Relaxed surfaces of CsHf5Sc13Se36In12 (P2/m)

Miller indices refer to the conventional cell with roughly a = 6.7 Å, b = 11.6 Å, c = 24.1 Å, beta = 95.3°. A slab's termination, or an adsorbate's site, needn't be the most stable one. Unless it was free, the lattice is the bulk crystal's, which may come from another functional.

A (11-2) slab (2 Cs, 10 Hf, 24 In, 26 Sc and 72 Se atoms), relaxed in r2SCAN+rVV10 with the first 59 atoms held:
134
Lattice="13.3341 0 0 -5.6055 25.9431 0 0 0 29.3211" pbc="T T F"
Sc 0.021 10.103 12.3
Sc 6.639 10.081 12.292
Sc 4.377 19.453 12.734
Se 5.555 3.592 12.847
Se 12.185 3.584 12.835
Sc -2.252 19.45 12.773
Se 2.24 8.583 12.865
Se 8.901 8.587 12.874
In -3.388 23.645 13.14
In 3.266 23.688 13.08
Se -0.041 18.089 13.288
Se 6.637 18.105 13.261
Sc 3.332 2.16 13.417
Hf 9.999 2.16 13.417
Se 1.099 12.175 13.545
Se 7.755 12.159 13.573
In 4.446 6.619 13.694
In 11.126 6.576 13.754
Se 1.109 0.729 13.987
Se 7.813 0.737 13.999
Se -1.182 21.681 13.969
Se 5.491 21.677 13.959
Sc 3.31 10.814 14.061
Sc 10.015 10.811 14.1
Sc 1.037 20.161 14.534
Sc 7.754 20.183 14.542
Se 2.22 4.314 14.624
Se 8.905 4.292 14.6
Se -1.095 9.328 14.708
Se 5.567 9.328 14.72
In -0.049 24.366 14.928
In 6.659 24.421 14.897
Se -3.376 18.823 15.1
Se 3.285 18.837 15.095
Sc 0.006 2.882 15.206
Sc 6.66 2.88 15.199
Se -2.209 12.886 15.317
Se 4.455 12.87 15.318
In 7.779 7.294 15.492
In 1.119 7.026 15.586
Se -4.461 22.388 15.725
Se 2.213 22.388 15.714
Se 11.085 1.444 15.751
Se 4.449 1.451 15.776
Hf -0.002 11.604 15.833
Hf 6.655 11.578 15.862
Cs 5.529 16.212 16.095
Hf 4.403 20.847 16.327
Se 5.578 5.038 16.438
Se 12.214 5.031 16.413
Hf -2.274 20.821 16.357
Se 2.184 10.037 16.465
Se 8.844 10.036 16.475
In -3.395 25.399 16.603
In 3.279 25.131 16.697
Se -0.068 19.538 16.872
Se 6.603 19.554 16.871
Sc 3.323 3.599 16.983
Sc 10.003 3.602 16.99
Se 4.58 9.604 8.123
Se 11.157 9.575 8.123
Se 2.283 19.31 8.597
Se 8.959 19.373 8.567
Sc 6.664 8.566 9.067
Sc 0.016 8.7 9.062
Se 5.493 1.703 9.253
Se 2.075 7.153 9.279
Se 8.755 6.992 9.435
Sc 4.377 18.102 9.522
Sc -2.279 18.182 9.499
In -3.435 21.845 9.473
In 3.209 21.777 9.474
Se -0.211 16.719 9.562
Se 6.544 16.741 9.571
In 4.581 4.364 9.946
In 10.731 4.799 9.868
Se 7.834 10.656 9.926
Se 1.175 10.767 9.974
Sc 3.281 0.763 10.202
Se -4.592 25.446 10.197
Hf 3.356 9.308 10.34
Hf 10.043 9.253 10.375
Se 5.543 20.247 10.383
Se -1.064 20.266 10.39
Cs 8.786 14.039 10.692
Hf 7.687 18.639 10.835
Hf 1.015 18.503 10.869
Se 2.186 2.91 11.061
Se 8.838 2.912 11.123
Se -1.157 7.808 11.202
Se 5.479 7.823 11.206
In 6.762 23.45 11.154
In 0.075 22.804 11.436
Sc 6.616 1.588 11.645
Se -3.46 17.346 11.601
Se 3.215 17.279 11.629
In 1.178 5.992 11.716
Se -2.262 11.346 11.702
Se 4.41 11.372 11.711
Sc -0.002 1.361 11.767
In 7.731 5.814 11.958
Se -4.513 20.932 12.122
Se 2.132 20.868 12.134
Se 11.091 0.052 12.191
Se -1.127 25.936 12.318
Se 7.787 13.506 17.212
In 11.143 8.186 17.318
In 4.506 8.287 17.398
Sc 3.393 12.035 17.444
Sc 9.905 12.161 17.397
Se 1.177 13.4 17.385
Se -1.038 23.121 17.429
Se 5.59 23.137 17.386
Se 1.146 2.126 17.571
Se 7.739 2.231 17.65
Sc 1.051 21.572 17.838
Sc 7.71 21.62 17.835
Se 2.224 5.782 18.074
In 5.616 0.278 18.326
Se 8.767 5.756 18.28
Se -1.337 10.827 18.276
Se 5.504 10.826 18.265
In 12.125 0.6 18.606
Hf 6.601 4.43 18.63
Se -3.451 20.581 18.633
Se 3.238 20.571 18.626
Sc 0.052 4.185 18.8
Se 4.51 2.842 19.341
Se 11.109 3.046 19.345
In 1.031 11.376 19.473
In 7.593 8.108 19.567
Sc 3.261 4.935 20.242
Se 5.619 6.17 20.319
Se 1.059 4.283 21.174

A (102) slab (2 Cs, 10 Hf, 24 In, 26 Sc and 72 Se atoms), relaxed in r2SCAN+rVV10 with the first 73 atoms held:
134
Lattice="11.5467 0 0 0 28.6013 0 0 0 31.0834" pbc="T T F"
Sc 1.95 1.119 12.739
Sc 9.597 1.119 12.739
Hf 0 11.216 12.703
Sc 3.874 11.234 12.74
Sc 7.672 11.234 12.74
Hf 5.773 1.198 12.778
Se 5.773 27.196 13.701
Se 3.863 8.808 13.829
Se 7.683 8.808 13.829
Se 0 8.853 13.8
In 1.959 15.06 13.844
In 9.588 15.06 13.844
Se 1.892 27.157 13.756
Se 9.655 27.157 13.756
In 5.773 15.261 14.028
Se 0 21.497 14.007
Se 3.845 21.48 14.045
Se 7.702 21.48 14.045
Cs 0 5.286 14.142
Sc 1.93 19.586 14.142
Sc 5.773 19.586 14.142
Sc 9.617 19.586 14.142
Se 3.845 17.692 14.239
Se 7.702 17.692 14.239
Se 0 17.676 14.277
In 5.773 23.912 14.256
In 1.959 24.112 14.44
In 9.588 24.112 14.44
Se 0 1.718 14.484
Se 3.863 1.763 14.455
Se 7.683 1.763 14.455
Se 1.892 12.016 14.527
Se 9.655 12.016 14.527
Se 5.773 11.977 14.582
Hf 5.773 9.373 15.506
Sc 1.95 9.452 15.544
Sc 9.597 9.452 15.544
Sc 3.874 27.938 15.544
Sc 7.672 27.938 15.544
Hf 0 27.956 15.58
Se 0 25.386 16.516
Se 1.915 7.016 16.644
Se 5.773 7.016 16.609
Se 9.631 7.016 16.644
In 3.846 13.189 16.638
In 7.701 13.189 16.638
Se 3.88 25.364 16.554
Se 7.667 25.364 16.554
In 0 13.227 16.667
Se 5.773 19.685 16.847
Hf 0 17.783 16.947
Sc 3.858 17.783 16.947
Sc 7.689 17.783 16.947
Se 1.889 19.671 16.854
Se 9.658 19.671 16.854
Se 1.889 15.895 17.04
Se 5.773 15.882 17.046
Se 9.658 15.895 17.04
In 0 22.34 17.226
Se 1.915 28.551 17.249
Se 9.631 28.551 17.249
Se 3.88 10.203 17.339
Se 7.667 10.203 17.339
In 3.846 22.377 17.255
In 7.701 22.377 17.255
Se 5.773 28.55 17.284
Se 0 10.181 17.377
Hf 0 7.61 18.313
Sc 3.874 7.628 18.349
Sc 7.672 7.628 18.349
Sc 1.95 26.115 18.349
Sc 9.597 26.115 18.349
Hf 5.773 26.194 18.387
Cs 0 9.984 7.932
Se 3.876 12.979 8.327
Se 7.671 12.979 8.327
Se 0 13.416 8.41
Hf 5.773 12.891 9.987
Sc 1.964 13.097 10.038
Sc 9.583 13.097 10.038
Se 0 0.907 10.976
Se 3.907 0.889 10.96
Se 7.639 0.889 10.96
Se 1.903 10.633 10.981
Se 5.773 10.551 10.97
Se 9.644 10.633 10.981
Se 1.885 23.233 11.085
Se 9.662 23.233 11.085
In 0 17.255 11.217
In 3.846 17.295 11.222
In 7.701 17.295 11.222
Se 5.773 23.307 11.242
Se 5.773 19.586 11.339
In 0 26.67 11.334
Se 1.88 19.58 11.361
Se 9.667 19.58 11.361
In 3.832 26.606 11.379
In 7.715 26.606 11.379
Hf 0 21.583 11.501
Sc 3.865 21.57 11.485
Sc 7.681 21.57 11.485
Se 3.92 13.856 11.82
Se 7.627 13.856 11.82
Se 0 13.812 11.927
Se 5.773 23.534 19.146
Se 1.862 23.51 19.301
Se 9.685 23.51 19.301
Sc 5.773 15.648 19.587
Sc 1.96 15.674 19.6
Sc 9.587 15.674 19.6
Se 0 17.805 19.627
Se 3.842 13.906 19.731
Se 7.705 13.906 19.731
Se 3.855 17.622 19.696
Se 7.692 17.622 19.696
In 5.773 10.789 19.796
In 1.933 10.862 19.765
In 9.613 10.862 19.765
Se 0 14.011 19.925
In 2.181 19.86 19.991
In 9.366 19.86 19.991
Se 1.874 7.909 20.088
Se 5.773 7.933 20.113
Se 9.673 7.909 20.088
Se 3.881 26.721 20.101
Se 7.665 26.721 20.101
Se 0 26.798 20.09
In 5.773 21.137 20.954
Sc 3.77 24.307 21.084
Sc 7.777 24.307 21.084
Hf 0 24.489 21.123
Se 5.773 23.349 22.587
Se 1.898 24.376 22.781
Se 9.649 24.376 22.781

A (110) slab (2 Cs, 10 Hf, 24 In, 26 Sc and 72 Se atoms), relaxed in r2SCAN+rVV10 with the first 49 atoms held:
134
Lattice="13.3341 0 0 1.0647 24.1296 0 0 0 27.6277" pbc="T T F"
Hf 3.333 7.39 11.668
Hf 9.99 7.353 11.682
Se 1.126 8.768 11.775
Se 7.79 8.753 11.768
Se 9.973 14.357 12.249
Se 3.294 14.33 12.266
Sc 1.083 15.779 12.408
Sc 7.712 15.799 12.375
Se 5.488 17.397 12.488
Se 12.16 17.403 12.477
In 9.949 19.568 12.689
In 3.275 19.851 12.723
Se 12.15 22.01 12.843
Se 5.514 22.005 12.868
Sc 1.07 23.541 12.993
Sc 7.725 23.542 12.985
Se 8.905 0.944 13.075
Se 2.22 0.953 13.106
In 4.446 3.431 13.296
In 11.126 3.365 13.331
Se 2.24 5.559 13.425
Se 8.901 5.558 13.435
Sc 6.639 7.156 13.577
Sc 13.355 7.172 13.593
Se 4.434 8.622 13.68
Se 11.107 8.607 13.679
Cs 8.864 11.403 13.948
Se 6.62 14.199 14.217
Se 13.294 14.184 14.216
Sc 4.372 15.634 14.302
Sc 11.089 15.65 14.319
Se 2.153 17.247 14.471
Se 8.827 17.248 14.46
In 6.601 19.441 14.565
In 13.281 19.375 14.599
Se 2.173 21.853 14.79
Se 8.823 21.862 14.82
Sc 4.388 23.395 14.903
Sc 11.067 23.394 14.91
Se 12.214 0.801 15.028
Se 5.578 0.796 15.053
In 1.119 2.955 15.173
In 7.779 3.238 15.207
Se 5.567 5.403 15.418
Se 12.239 5.409 15.408
Sc 3.31 7.027 15.487
Sc 10.015 7.007 15.521
Se 7.755 8.449 15.647
Se 1.099 8.476 15.629
Se 3.186 15.02 8.3
Se 9.867 15.063 8.25
In 3.803 20.117 8.407
In 10.405 20.066 8.495
Se 5.634 17.809 8.715
Se 12.312 17.831 8.71
Sc 1.075 16.242 8.895
Sc 7.683 16.22 8.879
In 3.903 3.563 8.956
Se 5.681 22.342 8.951
Se 12.278 22.367 9.009
In 10.647 3.706 9.1
Se 2.038 1.265 9.205
Se 8.781 1.223 9.261
Sc 1.056 23.851 9.448
Sc 7.727 23.831 9.454
Se 11.149 8.483 9.629
Se 2.057 5.735 9.655
Se 8.709 5.756 9.668
Se 4.489 8.565 9.68
Cs 10.582 11.898 9.706
Sc 6.603 7.265 10.041
Sc 13.333 7.253 10.072
Se 6.551 14.477 10.327
Se 13.19 14.5 10.312
Hf 11.04 16.037 10.348
Hf 4.326 15.938 10.404
Se 8.897 17.653 10.637
Se 2.244 17.649 10.682
In 6.629 19.77 10.744
In 13.35 19.795 10.773
Se 2.226 22.13 10.903
Se 8.922 22.109 10.93
Sc 4.401 23.715 10.963
Hf 11.059 23.704 11.003
Se 5.501 1.146 11.186
Se 12.131 1.151 11.191
In 1.048 3.513 11.353
In 7.706 3.462 11.357
Se 5.448 5.613 11.591
Se 12.108 5.614 11.607
Se 3.208 14.029 16.131
Se 9.888 14.052 16.15
Hf 1.013 15.467 16.326
Se 5.571 17.201 16.316
Se 12.232 17.201 16.316
Hf 7.661 15.491 16.351
In 9.994 19.355 16.545
In 3.323 19.31 16.556
Se 5.591 21.658 16.706
Se 12.224 21.661 16.709
Sc 1.053 23.231 16.944
Hf 7.724 23.244 16.908
Se 2.166 0.679 16.98
Se 8.803 0.696 16.952
In 4.381 3.095 17.143
In 11.07 3.081 17.157
Se 2.149 5.158 17.21
Se 8.814 5.173 17.247
Hf 13.397 6.872 17.506
Se 4.506 8.316 17.546
Se 11.183 8.325 17.542
Hf 6.704 6.88 17.561
Sc 4.364 15.501 17.839
Sc 11.059 15.521 17.863
Se 6.517 14.228 18.23
Se 2.306 17.075 18.247
Se 13.192 14.253 18.254
Se 8.97 17.064 18.256
Sc 4.401 23.101 18.447
Sc 11.062 23.115 18.44
Se 8.944 21.59 18.638
Se 2.354 21.551 18.697
In 7.048 19.153 18.811
Se 5.451 0.44 18.888
Se 12.043 0.472 18.937
In 13.81 19.271 18.948
Sc 3.327 6.593 18.992
Sc 10.029 6.609 19.014
Se 5.417 5.01 19.193
Se 12.085 4.995 19.176
In 7.311 2.822 19.419
In 0.588 2.721 19.495
Se 1.192 7.784 19.598
Se 7.879 7.792 19.623
